Relaxed point defects in InSn3Hf4Pt4 (P-43m)

Each is one defect in a periodic cell, named by the atoms that it adds and removes. Nearby atoms may have rearranged, and its site needn't be the most stable one. Unless it was free, the lattice is the bulk crystal's, which may come from another functional.

One Sn vacancy (Hf16In4Pt16Sn11), relaxed in r2SCAN:
47
Lattice="6.3545 -6.3545 -6.3545 6.3545 6.3545 -6.3545 6.3545 6.3545 6.3545" pbc="T T T"
Pt 11.131 1.619 -7.973
Hf 9.583 0.056 -6.41
Hf 6.355 3.177 -6.351
Sn 9.538 3.225 -6.364
Sn 9.526 -3.129 -6.345
In 6.403 -0.011 -6.344
Hf 12.709 3.177 -6.335
Pt 7.964 1.614 -4.763
Pt 7.933 -4.736 -4.736
Pt 4.777 -1.619 -4.736
Pt 11.1 4.763 -4.74
Hf 6.355 0.019 -3.177
Sn 9.526 -0.01 -3.225
Hf 12.709 0.004 -3.177
Hf 3.177 3.177 -3.177
Sn 6.355 3.177 -3.177
Hf 9.532 3.177 -3.177
Sn 12.709 3.177 -3.177
Hf 6.355 6.335 -3.177
Hf 12.709 6.351 -3.177
Sn 15.892 6.364 -3.225
Sn 3.183 -0.01 -3.129
Sn 9.526 6.364 -3.129
Pt 7.933 -1.619 -1.619
Pt 4.745 1.614 -1.591
Pt 11.1 1.591 -1.614
Pt 7.964 4.74 -1.591
Pt 14.318 4.763 -1.614
Pt 11.128 7.942 -1.587
Hf 9.48 -0.056 -0.056
In 6.306 -0.011 -0.011
In 12.661 0.011 0.011
Sn 9.538 3.129 0.01
Hf 6.355 3.177 -0.004
Hf 12.709 3.177 -0.019
In 6.403 6.365 -0.011
Sn 9.526 9.484 -0.01
Hf 3.126 0.056 0.056
Hf 9.583 6.299 0.056
Pt 7.936 1.587 1.587
Pt 4.773 4.767 1.587
Pt 7.964 7.946 1.614
Pt 11.1 11.095 1.591
Hf 3.212 3.177 3.177
Sn 6.355 3.177 3.177
Hf 9.497 3.177 3.177
Pt 7.936 4.767 4.767
